Relaxed structures: Pbam PbZrO3(001) on P4/nmm Ba2OTe(001)

2 cells of PbZrO3(001) on 5 of Ba2OTe(001), with [010] along [120]; the film is strained by −4.1% and −4.5% in the plane and +3.7% along its normal. The learned potential PET-MAD placed the film on the substrate, for up to three pairs of terminations. DFT then relaxed up to 6 Å on each side of the interface, with the rest of the substrate held and the rest of the film rigid, and the same atoms of each slab alone.

The strained slab of Pbam PbZrO3(001) alone (144 O, 48 Pb and 48 Zr atoms), relaxed in r2SCAN+rVV10:
240
Lattice="5.0417 10.0835 0 -10.0835 5.0417 0 0 0 38.4" pbc="T T F"
O -6.805 10.492 7.123
O -2.861 5.563 7.232
O -6.955 4.263 7.255
O 1.893 9.463 7.303
O 0.659 6.736 7.464
O -1.548 1.91 7.606
O -4.285 2.934 7.568
O -5.547 6.82 7.597
O -1.837 8.297 7.631
O -8.284 7.975 7.727
Zr -2.462 3.724 7.833
Zr -7.391 6.137 7.836
Zr -3.618 7.297 7.848
Zr 0.157 8.6 7.847
Zr -1.174 12.609 7.829
Zr 1.481 4.974 7.865
O -9.379 5.4 7.941
Zr 3.713 9.991 7.873
Zr -5.103 11.128 7.859
O -3.113 11.78 7.875
O -4.32 9.269 7.995
O -0.555 10.626 8.097
O -5.648 13.095 8.091
O -0.485 4.338 8.275
Pb 0.113 2.391 9.402
Pb -2.434 9.935 9.358
Pb -3.814 13.738 9.503
Pb 1.15 11.271 9.692
O -2.665 3.748 9.852
O 1.743 5.116 9.864
O -7.369 5.973 9.861
O -3.584 7.269 9.875
O 0.224 8.581 9.87
Pb -6.088 8.669 9.911
O 3.578 10.106 9.877
O -5.321 10.973 9.886
O -1.117 12.787 9.85
Pb -4.939 4.904 10.039
Pb -1.065 6.012 9.99
Pb 2.717 7.478 10.125
O -0.417 4.053 11.482
O -5.291 13.207 11.536
O -0.037 10.789 11.698
O -5.394 6.318 11.832
O -7.675 8.202 11.935
O -2.954 11.465 11.923
O -4.411 3.429 12.037
Zr -2.396 3.677 11.992
Zr 1.357 4.886 12.016
O -2.583 5.721 12.009
Zr -7.472 6.166 11.979
Zr -3.667 7.437 12.016
Zr 0.069 8.762 11.992
O -4.834 9.172 12.008
Zr 3.86 9.977 11.994
Zr -4.935 11.253 12.019
Zr -1.213 12.463 11.996
O 0.29 6.699 12.083
O 2.109 8.911 12.081
O -1.961 8.521 12.221
O -7.029 11.072 12.197
O -2.002 1.714 12.295
O -7.063 4.184 12.336
O -9.408 5.73 12.287
Pb -0.021 2.478 14.111
O -2.04 3.875 14.111
O 0.914 4.755 14.111
Pb -5.063 4.999 14.111
Pb -1.101 6.155 14.11
O -7.082 6.396 14.111
O -4.127 7.276 14.111
Pb 2.675 7.42 14.11
Pb -6.142 8.676 14.11
O -0.03 9.183 14.11
O 3.949 9.535 14.111
Pb -2.366 9.941 14.11
Pb 1.246 11.297 14.11
O -5.071 11.704 14.11
O -1.092 12.056 14.111
Pb -3.796 13.818 14.11
O -1.486 1.863 15.957
O -4.194 2.738 15.964
O -6.527 4.383 15.957
O -9.235 5.259 15.964
O 0.36 6.769 15.952
O -1.971 8.415 15.962
O -4.682 9.29 15.952
O -7.013 10.936 15.962
Zr -2.448 3.674 16.245
Zr 1.326 4.959 16.244
Zr -7.49 6.195 16.245
Zr -3.716 7.48 16.244
Zr 0.057 8.726 16.244
Zr 3.863 9.989 16.243
Zr -4.985 11.247 16.244
Zr -1.178 12.51 16.243
O -3.083 5.577 16.373
O -8.125 8.098 16.373
O 1.962 9.351 16.375
O -3.08 11.872 16.375
O -0.562 4.317 16.731
O -5.604 6.838 16.731
O -0.561 10.617 16.744
O -5.603 13.138 16.744
Pb -0.047 2.531 18.359
O -2.555 3.328 18.359
Pb -5.089 5.052 18.359
O 1.428 5.31 18.359
O -7.597 5.848 18.359
Pb -1.071 6.099 18.359
Pb 2.742 7.432 18.357
O -3.614 7.831 18.359
O -0.151 8.414 18.359
Pb -6.113 8.62 18.359
Pb -2.3 9.953 18.357
O 4.073 10.298 18.359
O -5.193 10.935 18.359
Pb 1.178 11.288 18.358
O -0.968 12.819 18.359
Pb -3.864 13.809 18.358
O -0.562 4.318 19.988
O -5.604 6.839 19.988
O -0.562 10.617 19.976
O -5.604 13.138 19.976
O -3.084 5.577 20.346
O -8.126 8.097 20.346
O 1.961 9.354 20.35
O -3.08 11.875 20.35
Zr -2.448 3.674 20.473
Zr 1.326 4.959 20.474
Zr -7.49 6.194 20.473
Zr -3.716 7.48 20.474
Zr 0.057 8.726 20.473
Zr 3.864 9.989 20.474
Zr -4.985 11.247 20.473
Zr -1.178 12.51 20.474
O -1.487 1.862 20.764
O -4.193 2.737 20.758
O -6.529 4.383 20.764
O -9.235 5.258 20.758
O 0.361 6.769 20.766
O -1.97 8.412 20.761
O -4.681 9.29 20.766
O -7.012 10.933 20.761
Pb -0.021 2.478 22.608
O -2.04 3.875 22.608
O 0.914 4.755 22.608
Pb -5.063 4.999 22.608
Pb -1.101 6.155 22.608
O -7.082 6.396 22.608
O -4.127 7.276 22.608
Pb 2.675 7.42 22.607
Pb -6.142 8.676 22.608
O -0.03 9.183 22.607
O 3.949 9.535 22.608
Pb -2.366 9.941 22.607
Pb 1.246 11.297 22.607
O -5.071 11.704 22.607
O -1.092 12.056 22.608
Pb -3.796 13.818 22.607
O 0.36 6.769 24.449
O -4.682 9.29 24.449
O -1.486 1.863 24.454
O -4.194 2.738 24.461
O -6.527 4.383 24.454
O -9.235 5.259 24.461
O -1.971 8.415 24.459
O -7.013 10.936 24.459
Zr -2.448 3.674 24.742
Zr 1.326 4.959 24.741
Zr -7.49 6.195 24.742
Zr -3.716 7.48 24.741
Zr 0.057 8.726 24.741
Zr 3.863 9.989 24.74
Zr -4.985 11.247 24.741
Zr -1.178 12.51 24.74
O -3.083 5.577 24.871
O -8.125 8.098 24.871
O 1.962 9.351 24.873
O -3.08 11.872 24.873
O -0.562 4.317 25.228
O -5.604 6.838 25.228
O -0.561 10.617 25.241
O -5.603 13.138 25.241
Pb 0 2.527 26.833
Pb -5.042 5.048 26.833
Pb -1.121 6.108 26.834
Pb 2.709 7.475 26.833
Pb -6.162 8.629 26.834
Pb -2.333 9.996 26.833
Pb 1.208 11.244 26.835
Pb -3.834 13.765 26.835
O -2.612 3.329 26.85
O 1.487 5.306 26.851
O -7.654 5.849 26.85
O -3.555 7.826 26.851
O -0.113 8.382 26.853
O 4.035 10.331 26.853
O -5.155 10.902 26.853
O -1.006 12.852 26.853
O -0.562 4.315 28.321
O -5.604 6.836 28.321
O -0.564 10.616 28.324
O -5.605 13.137 28.324
O -3.08 5.578 28.858
O -8.121 8.098 28.858
O 1.96 9.356 28.878
O -3.082 11.876 28.878
Zr -2.421 3.662 28.961
Zr 1.297 4.971 28.964
Zr -7.463 6.183 28.961
Zr -3.744 7.492 28.964
Zr 0.029 8.737 28.964
Zr 3.889 9.979 28.963
Zr -5.013 11.258 28.964
Zr -1.153 12.499 28.963
O -1.236 1.906 29.333
O -4.078 2.519 29.324
O -6.277 4.426 29.333
O -9.12 5.04 29.324
O 2.955 6.108 29.334
O 0.111 6.725 29.33
O -2.086 8.629 29.334
O -4.931 9.246 29.33
O -1.936 4.006 30.989
O 0.801 4.618 30.987
O -6.978 6.527 30.989
O -4.241 7.139 30.987
O 0.008 9.338 30.99
O 3.912 9.381 30.992
O -5.034 11.859 30.99
O -1.13 11.902 30.992
Pb -0.186 2.609 31.268
Pb -5.228 5.13 31.268
Pb -0.952 6.018 31.261
Pb 2.882 7.393 31.258
Pb -5.993 8.539 31.261
Pb -2.16 9.914 31.258
Pb 1.036 11.328 31.258
Pb -4.005 13.849 31.258

The interface (40 Ba, 164 O, 48 Pb, 20 Te and 48 Zr atoms), relaxed in r2SCAN+rVV10:
320
Lattice="5.0417 10.0835 0 -10.0835 5.0417 0 0 0 57.6" pbc="T T F"
Ba -5.038 2.524 7.138
Ba 0.003 2.524 7.138
Ba -5.038 7.565 7.138
Ba 0.003 7.565 7.138
Ba -5.038 12.607 7.138
Te -7.561 5.045 7.459
Te -2.519 5.045 7.459
Te 2.523 5.045 7.459
Te -2.519 10.087 7.459
Te 2.523 10.087 7.459
O -5.037 2.526 9.518
O 0.005 2.526 9.518
O -5.037 7.567 9.518
O 0.005 7.567 9.518
O -5.037 12.609 9.518
Ba -2.528 2.521 10.419
Ba -5.048 5.042 10.424
Ba -0.006 5.042 10.424
Ba -7.57 7.563 10.419
Ba -2.528 7.563 10.419
Ba 2.514 7.563 10.419
Ba -5.048 10.083 10.424
Ba -0.006 10.083 10.424
Ba 5.036 10.083 10.424
Ba -2.528 12.605 10.419
O -7.563 5.042 11.3
O -2.521 5.042 11.3
O 2.521 5.042 11.3
O -2.521 10.084 11.3
O 2.521 10.084 11.3
Te -5.042 2.521 13.385
Te 0 2.521 13.385
Te -5.042 7.563 13.385
Te 0 7.563 13.385
Te -5.042 12.604 13.385
Ba -7.563 5.042 13.739
Ba -2.521 5.042 13.739
Ba 2.521 5.042 13.739
Ba -2.521 10.084 13.739
Ba 2.521 10.084 13.739
Ba -5.042 2.521 17.053
Ba 0 2.521 17.053
Ba -5.042 7.563 17.053
Ba 0 7.563 17.053
Ba -5.042 12.604 17.053
Te -7.563 5.042 17.407
Te -2.521 5.042 17.407
Te 2.521 5.042 17.407
Te -2.521 10.084 17.407
Te 2.521 10.084 17.407
O -5.042 2.521 19.492
O 0 2.521 19.492
O -5.042 7.563 19.492
O 0 7.563 19.492
O -5.042 12.604 19.492
Ba -2.521 2.512 20.394
Ba -10.071 5.04 20.402
Ba -5.04 5.042 20.373
Ba -0.013 5.05 20.393
Ba -2.527 7.547 20.374
Ba -7.564 7.584 20.399
Ba 2.524 7.577 20.4
Ba -5.077 10.09 20.38
Ba 0.015 10.085 20.386
Ba -2.527 12.618 20.375
O -2.531 10.082 21.23
O -2.536 5.017 21.314
O -7.54 5.067 21.295
O 2.486 5.07 21.313
O 2.541 10.089 21.324
Te 0.022 2.522 23.279
Te -5.051 7.588 23.278
Te -0.026 7.575 23.264
Te -5.03 12.636 23.295
Te 0 12.574 23.271
Ba -2.582 10.062 23.599
Ba -2.579 4.975 23.735
Ba -7.473 5.101 23.702
Ba 2.425 5.133 23.745
Ba 2.606 10.065 23.745
Pb -0.8 6.649 26.468
Pb -5.719 8.986 26.538
Pb 0.992 11.967 26.514
Pb 0.153 2.536 26.645
Pb -4.009 14.19 26.68
O -0.772 0.437 26.81
O -3.058 3.902 26.828
O 1.276 5.822 26.766
O -5.816 3.143 26.944
Pb -4.96 5.263 26.868
O -8.072 6.241 26.869
Pb 2.486 7.779 26.874
O -3.642 8.36 26.904
O 0.266 8.487 26.982
O -4.707 10.968 26.985
Pb -2.456 10.348 27.054
O -5.778 7.654 28.447
O -0.792 5.223 28.518
O -0.043 11.123 28.528
O -5.043 13.618 28.581
O 1.499 3.375 28.704
O -3.651 5.854 28.714
O 2.243 9.222 28.733
O 3.111 6.274 28.803
O -2.824 11.777 28.813
O -1.693 2.225 28.875
Zr -2.446 4.117 28.87
Zr 1.246 5.353 28.861
Zr -7.513 6.649 28.878
O -1.885 8.793 28.94
Zr 3.897 10.37 28.918
O -6.65 4.788 28.984
Zr -3.734 7.868 28.967
Zr 0.156 9.142 28.974
Zr -4.95 11.597 28.953
Zr -1.113 12.89 28.994
O -4.266 3.389 29.55
O -9.34 5.926 29.5
O 0.623 7.221 29.558
O -4.464 9.706 29.561
Pb 0.176 2.755 31.02
O -2.199 4.359 31.025
O 1.124 5.03 31.034
Pb -4.898 5.262 31.034
O -7.274 6.92 31.031
Pb 2.507 7.847 31.028
O 3.78 10.002 31.042
Pb -1.017 6.548 31.107
O -3.915 7.534 31.06
O 0.225 9.489 31.062
Pb -2.524 10.389 31.059
Pb 1.293 11.776 31.112
O -4.864 11.982 31.053
O -1.26 12.517 31.081
Pb -3.824 14.281 31.078
Pb -6.113 9.096 31.151
O -4.32 3.45 32.68
O -9.362 5.971 32.68
O 0.722 7.228 32.669
O -4.32 9.749 32.669
O -1.8 2.188 33.038
O -6.842 4.709 33.038
O -1.797 8.486 33.042
O -6.838 11.007 33.042
Zr -2.432 4.091 33.166
Zr 1.341 5.337 33.166
Zr -7.473 6.612 33.166
Zr -3.701 7.858 33.166
Zr 0.106 9.122 33.166
Zr 3.878 10.368 33.165
Zr -4.936 11.643 33.166
Zr -1.164 12.889 33.165
O 1.645 3.38 33.458
O -0.686 5.023 33.453
O -3.397 5.901 33.458
O -5.728 7.544 33.453
O 2.132 9.432 33.451
O -0.203 11.078 33.456
O -2.909 11.953 33.451
O -5.245 13.598 33.456
O -0.756 0.486 35.3
Pb 0.183 2.767 35.3
O -5.798 3.007 35.3
O -2.843 3.887 35.301
Pb -4.859 5.287 35.3
O 1.254 5.794 35.3
O -7.885 6.408 35.301
Pb -1.083 6.553 35.3
Pb 2.53 7.909 35.3
O -3.787 8.315 35.3
O 0.191 8.668 35.301
Pb -6.124 9.074 35.3
Pb -2.512 10.43 35.3
O -4.85 11.188 35.301
Pb 1.263 11.694 35.3
Pb -3.779 14.214 35.3
O 1.644 3.381 37.142
O -3.398 5.902 37.142
O -0.202 11.078 37.146
O -5.243 13.599 37.146
O -0.687 5.027 37.152
O -5.729 7.548 37.152
O 2.132 9.433 37.154
O -2.91 11.954 37.154
Zr -2.432 4.091 37.434
Zr 1.341 5.338 37.434
Zr -7.474 6.612 37.434
Zr -3.701 7.859 37.434
Zr 0.106 9.122 37.433
Zr 3.878 10.369 37.434
Zr -4.936 11.643 37.433
Zr -1.164 12.889 37.434
O -1.8 2.188 37.563
O -6.841 4.709 37.563
O -1.796 8.484 37.565
O -6.838 11.005 37.565
O -4.32 3.449 37.921
O -9.361 5.97 37.921
O 0.722 7.229 37.934
O -4.319 9.75 37.934
Pb 0.212 2.711 39.549
O -2.33 4.442 39.549
O 1.133 5.026 39.549
Pb -4.829 5.231 39.549
Pb -1.016 6.564 39.547
O -7.371 6.963 39.549
O -3.909 7.546 39.549
Pb 2.462 7.899 39.548
Pb -6.058 9.085 39.547
O 0.315 9.43 39.549
O 3.77 10.023 39.549
Pb -2.58 10.42 39.548
Pb 1.237 11.747 39.549
O -4.726 11.951 39.549
O -1.272 12.543 39.549
Pb -3.805 14.268 39.549
O -4.32 3.45 41.178
O -9.362 5.971 41.178
O 0.722 7.228 41.166
O -4.32 9.749 41.166
O -1.8 2.188 41.535
O -6.842 4.709 41.535
O -1.797 8.486 41.54
O -6.838 11.007 41.54
Zr -2.432 4.091 41.664
Zr 1.341 5.337 41.663
Zr -7.473 6.612 41.664
Zr -3.701 7.858 41.663
Zr 0.106 9.122 41.663
Zr 3.878 10.368 41.663
Zr -4.936 11.643 41.663
Zr -1.164 12.889 41.663
O 2.132 9.432 41.948
O -2.909 11.953 41.948
O 1.645 3.38 41.956
O -0.686 5.023 41.951
O -3.397 5.901 41.956
O -5.728 7.544 41.951
O -0.203 11.078 41.953
O -5.245 13.598 41.953
O -0.756 0.486 43.798
Pb 0.183 2.767 43.797
O -5.798 3.007 43.798
O -2.843 3.887 43.798
Pb -4.859 5.287 43.797
O 1.254 5.794 43.797
O -7.885 6.408 43.798
Pb -1.083 6.553 43.797
Pb 2.53 7.909 43.797
O -3.787 8.315 43.797
O 0.191 8.668 43.798
Pb -6.124 9.074 43.797
Pb -2.512 10.43 43.797
O -4.85 11.188 43.798
Pb 1.263 11.694 43.798
Pb -3.779 14.214 43.798
O 1.644 3.381 45.639
O -0.687 5.027 45.649
O -3.398 5.902 45.639
O -5.729 7.548 45.649
O -0.202 11.078 45.644
O -5.243 13.599 45.644
O 2.132 9.433 45.651
O -2.91 11.954 45.651
Zr -2.434 4.095 45.927
Zr 1.337 5.336 45.92
Zr -7.476 6.616 45.927
Zr -3.705 7.857 45.92
Zr 0.109 9.125 45.921
Zr 3.879 10.366 45.928
Zr -4.933 11.646 45.921
Zr -1.163 12.887 45.928
O -1.803 2.188 45.965
O -6.844 4.708 45.965
O -1.796 8.483 45.975
O -6.837 11.004 45.975
O -4.32 3.45 46.511
O -9.362 5.971 46.511
O 0.724 7.229 46.515
O -4.317 9.75 46.515
O -2.209 4.339 48.048
O 1.272 5.005 48.046
O -7.251 6.86 48.048
O -3.77 7.526 48.046
O 0.166 9.451 48.047
O 3.656 10.116 48.048
O -4.876 11.972 48.047
O -1.386 12.637 48.048
Pb -0.998 6.644 48.134
Pb 2.44 7.819 48.142
Pb -6.04 9.165 48.134
Pb -2.601 10.34 48.142
Pb 1.285 11.803 48.147
Pb -3.757 14.324 48.147
Pb 0.164 2.658 48.153
Pb -4.877 5.179 48.153
O -4.318 3.446 49.632
O -9.36 5.966 49.632
O 0.719 7.228 49.628
O -4.323 9.749 49.628
Zr -2.331 4.142 50.056
Zr 1.357 5.227 50.053
Zr -7.373 6.663 50.056
Zr -3.685 7.748 50.053
Zr 0.082 9.233 50.054
Zr 3.778 10.313 50.055
Zr -4.959 11.754 50.054
Zr -1.264 12.834 50.055
O -1.798 2.185 50.242
O -6.84 4.706 50.242
O -1.801 8.49 50.256
O -6.842 11.011 50.256
O -0.601 4.997 50.474
O -3.338 5.842 50.453
O -5.643 7.518 50.474
O -8.38 8.363 50.453
O 2.045 9.454 50.46
O -0.266 11.134 50.469
O -2.997 11.975 50.46
O -5.308 13.655 50.469

The strained slab of Pbam PbZrO3(001) alone (144 O, 48 Pb and 48 Zr atoms), relaxed in r2SCAN+rVV10:
240
Lattice="5.0417 10.0835 0 -10.0835 5.0417 0 0 0 38.4" pbc="T T F"
Pb 0.332 2.636 7.294
Pb -4.713 5.157 7.297
Pb -0.877 6.535 7.299
Pb 2.329 7.935 7.302
Pb -5.919 9.055 7.299
Pb -2.712 10.457 7.301
Pb 1.111 11.833 7.289
Pb -3.929 14.353 7.29
O -0.646 0.628 7.57
O -5.689 3.148 7.569
O -2.954 3.756 7.571
O 1.294 5.955 7.567
O -7.994 6.277 7.571
O -3.747 8.476 7.568
O 0.158 8.515 7.568
O -4.884 11.036 7.568
O 1.377 3.341 9.226
O -0.812 5.265 9.226
O -3.666 5.862 9.227
O -5.854 7.787 9.227
O 2.263 9.201 9.232
O 0.074 11.129 9.224
O -2.78 11.721 9.232
O -4.967 13.65 9.224
Zr -2.463 4.108 9.59
Zr 1.311 5.357 9.589
Zr -7.505 6.629 9.591
Zr -3.73 7.878 9.589
Zr 0.139 9.113 9.589
Zr 3.913 10.361 9.591
Zr -4.903 11.634 9.59
Zr -1.129 12.882 9.591
O -1.794 2.194 9.685
O -6.834 4.715 9.682
O -1.796 8.496 9.665
O -6.838 11.017 9.664
O -4.317 3.453 10.218
O -9.358 5.974 10.218
O 0.723 7.234 10.212
O -4.319 9.755 10.213
Pb 0.156 2.725 11.719
O -2.265 4.442 11.697
O 1.171 4.999 11.695
Pb -4.885 5.246 11.719
Pb -1.052 6.616 11.718
O -7.307 6.963 11.697
O -3.871 7.52 11.695
Pb 2.5 7.855 11.716
Pb -6.093 9.137 11.718
O 0.281 9.47 11.695
O 3.715 10.027 11.697
Pb -2.541 10.376 11.716
Pb 1.294 11.746 11.72
O -4.761 11.991 11.695
O -1.327 12.548 11.697
Pb -3.749 14.267 11.721
O -4.318 3.455 13.325
O -9.36 5.976 13.325
O 0.724 7.234 13.314
O -4.318 9.755 13.314
O -1.798 2.193 13.683
O -6.84 4.714 13.683
O -1.794 8.492 13.687
O -6.836 11.012 13.687
Zr -2.429 4.097 13.812
Zr 1.344 5.343 13.81
Zr -7.471 6.618 13.812
Zr -3.698 7.863 13.81
Zr 0.108 9.127 13.811
Zr 3.88 10.374 13.81
Zr -4.934 11.648 13.811
Zr -1.162 12.895 13.81
O 1.647 3.385 14.103
O -0.684 5.029 14.098
O -3.394 5.906 14.103
O -5.726 7.549 14.098
O 2.135 9.438 14.096
O -0.201 11.083 14.101
O -2.907 11.958 14.096
O -5.242 13.604 14.101
O -0.754 0.491 15.945
Pb 0.186 2.772 15.945
O -5.796 3.012 15.945
O -2.841 3.892 15.946
Pb -4.856 5.293 15.945
O 1.257 5.8 15.945
O -7.883 6.413 15.946
Pb -1.08 6.558 15.945
Pb 2.533 7.914 15.944
O -3.785 8.321 15.945
O 0.194 8.673 15.946
Pb -6.122 9.079 15.945
Pb -2.509 10.435 15.944
O -4.848 11.194 15.946
Pb 1.265 11.699 15.946
Pb -3.776 14.22 15.946
O 1.647 3.386 17.787
O -0.685 5.032 17.797
O -3.395 5.907 17.787
O -5.726 7.553 17.797
O 2.135 9.438 17.799
O -0.199 11.084 17.791
O -2.907 11.959 17.799
O -5.241 13.604 17.791
Zr -2.429 4.097 18.079
Zr 1.344 5.343 18.079
Zr -7.471 6.618 18.079
Zr -3.698 7.864 18.079
Zr 0.108 9.127 18.078
Zr 3.88 10.374 18.079
Zr -4.934 11.648 18.078
Zr -1.162 12.895 18.079
O -1.797 2.194 18.208
O -6.839 4.715 18.208
O -1.793 8.489 18.21
O -6.835 11.01 18.21
O -4.317 3.455 18.566
O -9.359 5.976 18.566
O 0.725 7.234 18.579
O -4.317 9.755 18.579
Pb 0.215 2.716 20.194
O -2.327 4.448 20.194
O 1.135 5.031 20.194
Pb -4.827 5.237 20.194
Pb -1.014 6.569 20.192
O -7.369 6.968 20.194
O -3.907 7.552 20.194
Pb 2.464 7.904 20.193
Pb -6.055 9.09 20.192
O 0.318 9.436 20.194
O 3.773 10.028 20.194
Pb -2.578 10.425 20.193
Pb 1.239 11.752 20.194
O -4.724 11.957 20.194
O -1.269 12.549 20.194
Pb -3.803 14.273 20.194
O -4.318 3.455 21.823
O -9.36 5.976 21.823
O 0.724 7.234 21.811
O -4.318 9.755 21.811
O -1.798 2.193 22.18
O -6.84 4.714 22.18
O -1.794 8.492 22.185
O -6.836 11.012 22.185
Zr -2.429 4.097 22.309
Zr 1.344 5.343 22.308
Zr -7.471 6.618 22.309
Zr -3.698 7.863 22.308
Zr 0.108 9.127 22.308
Zr 3.88 10.374 22.308
Zr -4.934 11.648 22.308
Zr -1.162 12.895 22.308
O 1.647 3.385 22.601
O -0.684 5.029 22.596
O -3.394 5.906 22.601
O -5.726 7.549 22.596
O 2.135 9.438 22.593
O -0.201 11.083 22.598
O -2.907 11.958 22.593
O -5.242 13.604 22.598
O -0.754 0.491 24.443
Pb 0.186 2.772 24.442
O -5.796 3.012 24.443
O -2.841 3.892 24.443
Pb -4.856 5.293 24.442
O 1.257 5.8 24.442
O -7.883 6.413 24.443
Pb -1.08 6.558 24.442
Pb 2.533 7.914 24.442
O -3.785 8.321 24.442
O 0.194 8.673 24.443
Pb -6.122 9.079 24.442
Pb -2.509 10.435 24.442
O -4.848 11.194 24.443
Pb 1.265 11.699 24.443
Pb -3.776 14.22 24.443
O 1.647 3.386 26.284
O -0.685 5.032 26.294
O -3.395 5.907 26.284
O -5.726 7.553 26.294
O 2.135 9.438 26.296
O -0.199 11.084 26.289
O -2.907 11.959 26.296
O -5.241 13.604 26.289
O -1.8 2.193 26.61
Zr -2.432 4.101 26.572
O -6.842 4.714 26.61
Zr 1.339 5.341 26.565
Zr -7.474 6.622 26.572
Zr -3.703 7.862 26.565
O -1.793 8.488 26.62
Zr 0.112 9.13 26.566
Zr 3.882 10.371 26.573
O -6.835 11.009 26.62
Zr -4.93 11.651 26.566
Zr -1.16 12.892 26.573
O -4.317 3.455 27.157
O -9.359 5.976 27.157
O 0.727 7.234 27.16
O -4.315 9.755 27.16
O -2.206 4.345 28.693
O 1.274 5.011 28.691
O -7.248 6.865 28.693
O -3.767 7.531 28.691
O 0.168 9.457 28.692
O 3.659 10.121 28.693
O -4.873 11.978 28.692
O -1.383 12.642 28.693
Pb 0.167 2.663 28.798
Pb -4.875 5.184 28.798
Pb -0.995 6.65 28.779
Pb 2.443 7.824 28.787
Pb -6.037 9.171 28.779
Pb -2.599 10.345 28.787
Pb 1.287 11.808 28.792
Pb -3.755 14.329 28.792
O -4.316 3.451 30.277
O -9.357 5.972 30.277
O 0.721 7.233 30.273
O -4.32 9.754 30.273
Zr -2.329 4.148 30.701
Zr 1.36 5.232 30.698
Zr -7.371 6.669 30.701
Zr -3.682 7.753 30.698
Zr 0.085 9.238 30.699
Zr 3.78 10.318 30.7
Zr -4.957 11.759 30.699
Zr -1.261 12.839 30.7
O -1.796 2.19 30.887
O -6.838 4.711 30.887
O -1.798 8.495 30.901
O -6.84 11.016 30.901
O -0.598 5.002 31.12
O -3.336 5.847 31.098
O -5.64 7.523 31.12
O -8.378 8.368 31.098
O 2.047 9.46 31.105
O -0.264 11.139 31.114
O -2.994 11.98 31.105
O -5.306 13.66 31.114
